Relaxed structures: Cmce Ga(111) on P-1 In4Sn3O12(001)

3 cells of Ga(111) on 2 of In4Sn3O12(001), with [11-2] along [010]; the film is strained by +0.1% and −1.9% in the plane and +0.9% along its normal. The learned potential PET-MAD placed the film on the substrate, for up to three pairs of terminations. DFT then relaxed up to 6 Å on each side of the interface, with the rest of the substrate held and the rest of the film rigid, and the same atoms of each slab alone.

The interface (Ga48In32O96Sn24), relaxed in r2SCAN+rVV10:
200
Lattice="-1.011 6.1835 0 -12.3552 0 0 0 0 48" pbc="T T F"
O -12.134 0.258 6.64
O -5.957 0.258 6.64
O -9.467 1.635 6.771
O -3.29 1.635 6.771
Sn -7.613 1.059 7.175
Sn -1.435 1.059 7.175
O -7.353 3.173 7.371
O -1.175 3.173 7.371
In -9.416 3.551 7.679
In -3.239 3.551 7.679
O -9.763 5.561 7.981
O -3.585 5.561 7.981
In -10.771 0.534 8.215
In -4.594 0.534 8.215
O -10.947 2.676 8.773
O -4.769 2.676 8.773
O -7.054 1.22 9.143
O -0.876 1.22 9.143
Sn -12.81 3.22 9.304
Sn -6.633 3.22 9.304
O -12.556 5.202 9.541
O -6.379 5.202 9.541
O -8.636 3.621 9.862
O -2.459 3.621 9.862
In -8.941 5.779 10.121
In -2.764 5.779 10.121
O -9.719 0.814 10.31
O -3.541 0.814 10.31
Sn -9.963 2.646 11.181
Sn -3.785 2.646 11.181
O -12.031 3.021 11.193
O -5.853 3.021 11.193
In -11.96 5.579 11.622
In -5.782 5.579 11.622
O -6.827 0.025 11.839
O -0.65 0.025 11.839
O -10.047 4.69 11.835
O -3.869 4.69 11.835
O -10.704 1.329 12.732
O -4.527 1.329 12.732
O -8.496 2.848 12.736
O -2.318 2.848 12.736
In -6.606 1.951 12.913
In -0.429 1.951 12.913
O -12.68 4.611 13.449
O -6.503 4.611 13.449
Sn -8.591 4.865 13.395
Sn -2.413 4.865 13.395
O -7.889 0.529 14.201
O -1.711 0.529 14.201
In -9.732 1.77 14.521
In -3.554 1.77 14.521
O -9.928 3.975 14.71
O -3.75 3.975 14.71
O -12.088 2.336 14.956
O -5.911 2.336 14.956
Sn -11.863 4.346 15.334
Sn -5.685 4.346 15.334
O -10.482 0.14 15.775
O -4.304 0.14 15.775
O -7.595 4.826 15.844
O -1.417 4.826 15.844
In -6.855 0.782 16.109
In -0.678 0.782 16.109
O -8.716 1.979 16.421
O -2.539 1.979 16.421
In -8.939 3.92 17.191
In -2.761 3.92 17.191
O -11.113 4.09 17.255
O -4.935 4.09 17.255
Sn -9.871 0.665 17.701
Sn -3.694 0.665 17.701
O -11.879 1.328 17.803
O -5.701 1.328 17.803
O -9.05 6 17.849
O -2.873 6 17.849
O -9.748 2.441 18.846
O -3.57 2.441 18.846
O -7.41 3.953 18.8
O -1.232 3.953 18.8
Sn -11.755 3.104 18.948
Sn -5.578 3.104 18.948
O -11.525 5.862 19.394
O -5.347 5.862 19.394
In -7.521 6.032 19.458
In -1.343 6.032 19.458
O -6.732 1.79 20.228
O -0.555 1.79 20.228
In -8.593 2.986 20.54
In -2.416 2.986 20.54
O -8.865 5.126 20.805
O -2.688 5.126 20.805
O -11.144 3.628 20.874
O -4.967 3.628 20.874
Sn -10.775 5.607 21.314
Sn -4.597 5.607 21.314
O -9.538 1.433 21.693
O -3.36 1.433 21.693
O -12.71 5.978 21.939
O -6.532 5.978 21.939
In -11.895 1.999 22.128
In -5.717 1.999 22.128
O -7.56 3.239 22.447
O -1.382 3.239 22.447
O -9.957 5.342 23.2
O -3.78 5.342 23.2
Sn -7.869 5.087 23.254
Sn -1.692 5.087 23.254
In -8.843 1.818 23.736
In -2.665 1.818 23.736
O -6.953 0.921 23.913
O -0.776 0.921 23.913
O -10.922 2.44 23.917
O -4.745 2.44 23.917
O -8.633 3.748 24.803
O -2.446 3.74 24.81
O -12.603 5.262 24.847
O -6.429 5.271 24.856
In -10.7 4.376 24.977
In -4.522 4.374 24.971
O -9.581 0.844 25.534
O -3.396 0.835 25.519
Sn -11.667 1.102 25.454
Sn -5.493 1.113 25.463
O -11.969 2.949 26.286
O -5.81 2.96 26.272
In -1.455 4.149 26.587
In -7.64 4.189 26.563
O -6.837 0.24 26.859
O -0.638 0.194 26.853
O -3.807 4.741 27.022
O -9.997 4.768 27.041
Sn -8.799 0.599 27.436
Sn -2.615 0.58 27.411
O -8.352 2.582 27.827
O -10.693 1.081 27.902
O -4.5 1.094 27.863
O -2.088 2.529 27.871
In -10.925 3.221 28.164
In -4.784 3.236 28.155
O -6.623 4.487 28.492
O -12.755 4.429 28.565
In -12.197 0.217 29.028
In -5.991 0.255 29.049
O -1.961 0.089 29.335
O -8.133 0.153 29.388
O -6.122 2.209 29.788
Sn -1.661 3.223 29.816
Sn -7.873 3.286 29.753
O -9.903 3.07 29.943
O -3.727 3.181 29.926
O -12.298 2.063 30.01
Ga -2.554 0.106 31.147
Ga -8.589 0.22 31.254
Ga -4.844 2.462 31.28
Ga -10.914 2.31 31.368
Ga -4.946 0.111 32.108
Ga -7.691 4.56 32.074
Ga -1.684 4.678 32.136
Ga -12.092 6.16 32.386
Ga -1.758 2.019 32.633
Ga -7.431 1.938 32.749
Ga -10.35 4.32 32.65
Ga -4.242 4.31 32.781
Ga -12.116 1.812 34.159
Ga -8.478 3.917 34.447
Ga -4.826 6.163 34.485
Ga -2.14 3.578 34.734
Ga -5.882 1.468 34.768
Ga -10.756 5.66 34.834
Ga -8.482 1.502 35.274
Ga -4.744 3.583 35.29
Ga -0.975 5.654 35.272
Ga -2.003 1.103 35.682
Ga -10.686 3.059 35.743
Ga -6.874 5.166 35.808
Ga -6.836 0.987 37.312
Ga -3.055 3.048 37.312
Ga -11.629 5.109 37.312
Ga -0.371 0.524 37.732
Ga -8.945 2.585 37.732
Ga -5.163 4.646 37.732
Ga -3.014 0.562 38.337
Ga -11.587 2.623 38.337
Ga -7.806 4.684 38.337
Ga -8.888 0.047 38.666
Ga -5.107 2.108 38.666
Ga -1.325 4.169 38.666
Ga -1.236 0.036 40.185
Ga -9.81 2.098 40.185
Ga -6.028 4.159 40.185
Ga -3.571 1.65 40.96
Ga -12.144 3.711 40.96
Ga -8.363 5.772 40.96
Ga -6.079 1.679 41.121
Ga -2.297 3.74 41.121
Ga -10.871 5.801 41.121
Ga -11.868 1.26 41.392
Ga -8.087 3.321 41.392
Ga -4.305 5.382 41.392

The strained slab of Cmce Ga(111) alone (Ga48), relaxed in r2SCAN+rVV10:
48
Lattice="-1.011 6.1835 0 -12.3552 0 0 0 0 24" pbc="T T F"
Ga -1.933 4.93 6.764
Ga -7.502 4.461 7.649
Ga -5.428 2.869 7.705
Ga -9.97 4.462 7.738
Ga -2.658 0.421 7.779
Ga -9.493 0.684 7.894
Ga -11.397 2.494 7.926
Ga -1.554 2.626 7.894
Ga -5.312 0.399 8.038
Ga -12.842 6.084 8.516
Ga -7.608 2.011 8.634
Ga -3.594 4.154 8.686
Ga -8.58 4.039 10.135
Ga -4.819 6.079 10.188
Ga -12.4 1.945 10.289
Ga -10.728 5.562 10.473
Ga -5.904 1.455 10.631
Ga -2.07 3.484 10.697
Ga -4.71 3.563 11.028
Ga -8.551 1.479 11.079
Ga -0.922 5.62 11.092
Ga -10.623 3.086 11.55
Ga -2.096 0.973 11.598
Ga -6.878 5.087 11.574
Ga -6.804 0.975 13.123
Ga -3.022 3.036 13.123
Ga -11.596 5.097 13.123
Ga -0.339 0.511 13.543
Ga -8.912 2.573 13.543
Ga -5.131 4.634 13.543
Ga -2.981 0.549 14.148
Ga -11.555 2.611 14.148
Ga -7.774 4.672 14.148
Ga -8.856 0.034 14.477
Ga -5.074 2.095 14.477
Ga -1.293 4.157 14.477
Ga -1.204 0.024 15.996
Ga -9.777 2.085 15.996
Ga -5.996 4.146 15.996
Ga -3.538 1.637 16.771
Ga -12.112 3.699 16.771
Ga -8.331 5.76 16.771
Ga -6.047 1.666 16.932
Ga -2.265 3.728 16.932
Ga -10.839 5.789 16.932
Ga -11.836 1.248 17.203
Ga -8.054 3.309 17.203
Ga -4.273 5.37 17.203

The interface (Ga48In32O96Sn24), relaxed in r2SCAN+rVV10:
200
Lattice="-1.011 6.1835 0 -12.3552 0 0 0 0 48" pbc="T T F"
O -7.908 5.146 6.583
O -1.73 5.146 6.583
O -10.549 0.513 6.838
O -4.371 0.513 6.838
In -9.637 5.996 6.971
In -3.459 5.996 6.971
O -8.449 2.102 7.384
O -2.271 2.102 7.384
Sn -10.434 2.302 7.759
Sn -4.256 2.302 7.759
O -10.886 4.237 7.909
O -4.708 4.237 7.909
In -12.871 5.463 8.2
In -6.693 5.463 8.2
O -11.987 1.51 8.779
O -5.81 1.51 8.779
O -9.058 6.157 9.053
O -2.88 6.157 9.053
Sn -7.702 1.959 9.298
Sn -1.524 1.959 9.298
O -7.365 3.924 9.652
O -1.188 3.924 9.652
O -9.685 2.463 9.759
O -3.507 2.463 9.759
In -10.014 4.613 10.053
In -3.836 4.613 10.053
O -11.844 5.729 10.269
O -5.666 5.729 10.269
In -11.041 1.469 11.121
In -4.863 1.469 11.121
O -7.017 1.75 11.231
O -0.84 1.75 11.231
Sn -12.975 4.428 11.592
Sn -6.798 4.428 11.592
O -8.795 5.096 11.712
O -2.617 5.096 11.712
O -11.133 3.585 11.758
O -4.955 3.585 11.758
O -9.492 1.538 12.71
O -3.315 1.538 12.71
O -11.831 0.026 12.756
O -5.653 0.026 12.756
Sn -7.66 0.689 12.858
Sn -1.483 0.689 12.858
O -7.43 3.447 13.304
O -1.252 3.447 13.304
In -9.604 3.617 13.367
In -3.426 3.617 13.367
O -9.826 5.559 14.138
O -3.649 5.559 14.138
In -10.676 0.572 14.45
In -4.499 0.572 14.45
O -10.948 2.712 14.715
O -4.77 2.712 14.715
O -7.05 1.214 14.784
O -0.872 1.214 14.784
Sn -12.858 3.192 15.224
Sn -6.68 3.192 15.224
O -12.632 5.202 15.603
O -6.454 5.202 15.603
O -8.615 3.563 15.849
O -2.437 3.563 15.849
In -8.811 5.768 16.038
In -2.633 5.768 16.038
O -9.643 0.825 16.357
O -3.465 0.825 16.357
O -12.04 2.927 17.11
O -5.862 2.927 17.11
Sn -9.952 2.673 17.163
Sn -3.774 2.673 17.163
In -11.936 5.586 17.646
In -5.759 5.586 17.646
O -6.827 0.025 17.827
O -0.65 0.025 17.827
O -10.047 4.69 17.823
O -3.869 4.69 17.823
O -10.704 1.329 18.72
O -4.527 1.329 18.72
O -8.496 2.848 18.724
O -2.318 2.848 18.724
In -6.606 1.951 18.901
In -0.429 1.951 18.901
O -12.68 4.611 19.437
O -6.503 4.611 19.437
Sn -8.591 4.865 19.383
Sn -2.413 4.865 19.383
O -7.889 0.529 20.189
O -1.711 0.529 20.189
In -9.732 1.77 20.509
In -3.554 1.77 20.509
O -9.928 3.975 20.698
O -3.75 3.975 20.698
O -12.088 2.336 20.944
O -5.911 2.336 20.944
Sn -11.863 4.346 21.322
Sn -5.685 4.346 21.322
O -10.482 0.14 21.762
O -4.304 0.14 21.762
O -7.595 4.826 21.832
O -1.417 4.826 21.832
In -6.855 0.782 22.097
In -0.678 0.782 22.097
O -8.716 1.979 22.409
O -2.539 1.979 22.409
In -8.939 3.92 23.179
In -2.761 3.92 23.179
O -11.113 4.09 23.243
O -4.935 4.09 23.243
Sn -9.871 0.665 23.689
Sn -3.694 0.665 23.689
O -11.879 1.328 23.791
O -5.701 1.328 23.791
O -9.05 6 23.837
O -2.873 6 23.837
O -3.568 2.447 24.836
O -9.752 2.458 24.805
O -7.383 3.946 24.775
O -1.264 3.967 24.838
Sn -11.764 3.113 24.922
Sn -5.558 3.106 24.937
O -11.531 5.826 25.339
O -5.325 5.854 25.398
In -7.502 6.041 25.414
In -1.345 6.04 25.465
O -6.666 1.792 26.229
O -0.557 1.794 26.218
In -8.552 2.985 26.461
In -2.423 2.988 26.525
O -8.845 5.11 26.735
O -11.17 3.64 26.851
O -4.922 3.639 26.887
O -2.665 5.179 26.977
Sn -10.735 5.595 27.246
Sn -4.62 5.601 27.349
O -9.594 1.438 27.487
O -3.421 1.424 27.637
O -12.649 5.953 27.862
O -6.523 5.94 27.967
In -11.812 2.004 28.078
In -5.678 2.017 28.146
O -7.677 3.181 28.41
O -1.492 3.213 28.45
Sn -1.657 5.152 29.144
Sn -7.89 5.086 29.239
O -9.899 5.583 29.158
O -3.772 5.553 29.407
In -8.82 1.608 29.505
In -2.664 1.785 29.626
O -0.636 1.048 29.718
O -6.833 1.056 29.832
O -10.711 2.34 29.88
O -4.632 2.533 29.937
Ga -11.875 1.689 31.203
Ga -5.842 1.973 31.256
Ga -3.887 5.553 31.389
Ga -7.737 3.984 31.669
Ga -1.482 4.063 31.755
Ga -9.829 5.936 32.231
Ga -2.639 1.84 32.401
Ga -11.31 3.993 32.369
Ga -9.237 2.271 32.695
Ga -6.194 0.089 32.788
Ga -5.426 4.26 32.777
Ga -0.53 0.248 32.937
Ga -4.305 2.477 34.242
Ga -12.946 4.528 34.453
Ga -8.072 0.521 34.612
Ga -10.793 2.973 34.814
Ga -2.203 0.943 34.908
Ga -6.929 5.054 35.032
Ga -8.197 2.984 35.239
Ga -11.904 0.868 35.341
Ga -4.323 4.972 35.269
Ga -5.941 1.489 35.819
Ga -2.294 3.436 35.829
Ga -10.818 5.481 35.835
Ga -1.276 1.474 37.372
Ga -9.85 3.535 37.372
Ga -6.068 5.596 37.372
Ga -7.741 1.937 37.792
Ga -3.96 3.998 37.792
Ga -12.533 6.059 37.792
Ga -5.098 1.899 38.397
Ga -1.317 3.96 38.397
Ga -9.891 6.022 38.397
Ga -3.005 0.353 38.725
Ga -11.579 2.414 38.725
Ga -7.797 4.476 38.725
Ga -10.657 0.363 40.245
Ga -6.876 2.425 40.245
Ga -3.095 4.486 40.245
Ga -4.541 0.811 41.02
Ga -0.76 2.872 41.02
Ga -9.334 4.934 41.02
Ga -2.033 0.782 41.181
Ga -10.607 2.844 41.181
Ga -6.825 4.905 41.181
Ga -8.599 1.201 41.452
Ga -4.817 3.262 41.452
Ga -1.036 5.323 41.452

The interface (Ga48In32O96Sn24), relaxed in r2SCAN+rVV10:
200
Lattice="-1.011 6.1835 0 -12.3552 0 0 0 0 50.4" pbc="T T F"
O -8.247 0.141 7.533
O -2.07 0.141 7.533
Sn -8.162 1.909 8.279
Sn -1.984 1.909 8.279
O -10.046 2.599 8.307
O -3.868 2.599 8.307
O -7.559 3.777 8.428
O -1.381 3.777 8.428
In -9.957 4.721 8.71
In -3.779 4.721 8.71
O -11.799 5.727 9.088
O -5.621 5.727 9.088
In -11.055 1.475 9.873
In -4.878 1.475 9.873
O -7.025 1.602 9.914
O -0.847 1.602 9.914
Sn -12.955 4.452 10.27
Sn -6.777 4.452 10.27
O -8.795 5.099 10.439
O -2.618 5.099 10.439
O -11.161 3.542 10.533
O -4.983 3.542 10.533
O -9.461 1.539 11.39
O -3.283 1.539 11.39
O -11.831 0.039 11.499
O -5.654 0.039 11.499
Sn -7.656 0.647 11.626
Sn -1.478 0.647 11.626
O -7.441 3.483 12.024
O -1.264 3.483 12.024
In -9.606 3.615 12.08
In -3.429 3.615 12.08
O -9.839 5.556 12.873
O -3.661 5.556 12.873
In -10.676 0.572 13.178
In -4.499 0.572 13.178
O -10.948 2.712 13.444
O -4.77 2.712 13.444
O -7.05 1.214 13.513
O -0.872 1.214 13.513
Sn -12.858 3.192 13.953
Sn -6.68 3.192 13.953
O -12.632 5.202 14.331
O -6.454 5.202 14.331
O -8.615 3.563 14.578
O -2.437 3.563 14.578
In -8.811 5.768 14.767
In -2.633 5.768 14.767
O -9.643 0.825 15.086
O -3.465 0.825 15.086
O -12.04 2.927 15.839
O -5.862 2.927 15.839
Sn -9.952 2.673 15.892
Sn -3.774 2.673 15.892
In -11.936 5.586 16.374
In -5.759 5.586 16.374
O -6.827 0.025 16.556
O -0.65 0.025 16.556
O -10.047 4.69 16.551
O -3.869 4.69 16.551
O -10.704 1.329 17.448
O -4.527 1.329 17.448
O -8.496 2.848 17.453
O -2.318 2.848 17.453
In -6.606 1.951 17.63
In -0.429 1.951 17.63
Sn -8.591 4.865 18.112
Sn -2.413 4.865 18.112
O -12.68 4.611 18.165
O -6.503 4.611 18.165
O -7.889 0.529 18.918
O -1.711 0.529 18.918
In -9.732 1.77 19.237
In -3.554 1.77 19.237
O -9.928 3.975 19.426
O -3.75 3.975 19.426
O -12.088 2.336 19.673
O -5.911 2.336 19.673
Sn -11.863 4.346 20.051
Sn -5.685 4.346 20.051
O -10.482 0.14 20.491
O -4.304 0.14 20.491
O -7.595 4.826 20.56
O -1.417 4.826 20.56
In -6.855 0.782 20.826
In -0.678 0.782 20.826
O -8.716 1.979 21.138
O -2.539 1.979 21.138
In -8.939 3.92 21.908
In -2.761 3.92 21.908
O -11.113 4.09 21.971
O -4.935 4.09 21.971
Sn -9.871 0.665 22.417
Sn -3.694 0.665 22.417
O -11.879 1.328 22.519
O -5.701 1.328 22.519
O -9.05 6 22.565
O -2.873 6 22.565
O -7.41 3.953 23.517
O -1.232 3.953 23.517
O -9.748 2.441 23.563
O -3.57 2.441 23.563
Sn -11.755 3.104 23.665
Sn -5.578 3.104 23.665
O -11.525 5.862 24.111
O -5.347 5.862 24.111
In -7.521 6.032 24.174
In -1.343 6.032 24.174
O -6.732 1.79 24.944
O -0.555 1.79 24.944
In -8.593 2.986 25.256
In -2.416 2.986 25.256
O -8.865 5.126 25.522
O -2.688 5.126 25.522
O -11.144 3.628 25.591
O -4.967 3.628 25.591
Sn -10.797 5.609 26.02
Sn -4.586 5.626 25.992
O -9.548 1.421 26.445
O -3.353 1.44 26.452
O -6.517 5.997 26.594
O -12.719 5.975 26.692
In -11.909 1.991 26.83
In -5.708 2.025 26.805
O -7.638 3.235 27.205
O -1.407 3.197 27.235
Sn -7.909 5.13 27.797
O -9.968 5.279 27.921
O -3.777 5.292 27.85
Sn -1.725 5.059 27.955
O -6.974 0.954 28.485
In -8.873 1.804 28.507
In -2.717 1.795 28.55
O -4.789 2.518 28.611
O -0.823 0.869 28.687
O -10.962 2.349 28.672
O -6.608 5.137 29.413
O -12.624 5.113 29.512
In -4.584 4.536 29.64
O -2.57 3.768 29.662
In -10.723 4.317 29.685
O -8.788 3.589 29.772
Sn -5.53 1.16 30.026
O -3.61 0.552 30.171
Sn -11.684 1.027 30.155
O -9.646 0.583 30.392
O -5.51 3.059 31.064
O -11.672 2.863 31.22
O -6.893 0.402 31.295
In -1.327 4.116 31.328
In -7.534 4.332 31.259
O -0.541 0.117 31.481
Ga -8.617 0.699 32.033
Ga -5.074 3.013 32.924
Ga -1.086 0.441 33.247
Ga -11.163 2.946 33.169
Ga -8.372 2.823 33.551
Ga -3.486 1.172 33.656
Ga -10.419 5.236 33.73
Ga -1.805 3.157 33.75
Ga -6.732 4.91 33.86
Ga -6.238 1.117 34.145
Ga -3.884 4.854 34.189
Ga -11.297 0.717 34.403
Ga -8.668 4.476 35.629
Ga -12.493 2.691 35.778
Ga -3.992 0.566 36.058
Ga -2.264 4.199 36.287
Ga -10.716 6.119 36.338
Ga -6.121 2.087 36.494
Ga -0.089 0.15 36.718
Ga -8.683 2.127 36.692
Ga -4.871 4.194 36.711
Ga -7.094 5.661 37.241
Ga -2.182 1.676 37.293
Ga -10.783 3.639 37.28
Ga -6.993 1.515 38.816
Ga -3.211 3.576 38.816
Ga -11.785 5.637 38.816
Ga -0.527 1.052 39.236
Ga -9.101 3.113 39.236
Ga -5.32 5.174 39.236
Ga -3.17 1.09 39.841
Ga -11.744 3.151 39.841
Ga -7.962 5.212 39.841
Ga -9.045 0.575 40.169
Ga -5.263 2.636 40.169
Ga -1.482 4.697 40.169
Ga -1.392 0.565 41.689
Ga -9.966 2.626 41.689
Ga -6.185 4.687 41.689
Ga -7.508 0.117 42.464
Ga -3.727 2.178 42.464
Ga -12.301 4.239 42.464
Ga -10.017 0.146 42.624
Ga -6.235 2.207 42.624
Ga -2.454 4.268 42.624
Ga -12.024 1.788 42.896
Ga -8.243 3.849 42.896
Ga -4.462 5.91 42.896
